Relaxed crystal structures

Sc4Ge2C (I4/mmm), relaxed in PBEsol:
{"group": "I4/mmm", "cell": {"a": 4.292, "c": 14.059}, "sites": [["Sc", "4c", 0, 0.5, 0], ["Sc", "4e", 0, 0, 0.1638], ["Ge", "4e", 0, 0, 0.3611], ["C", "2a", 0, 0, 0]]}
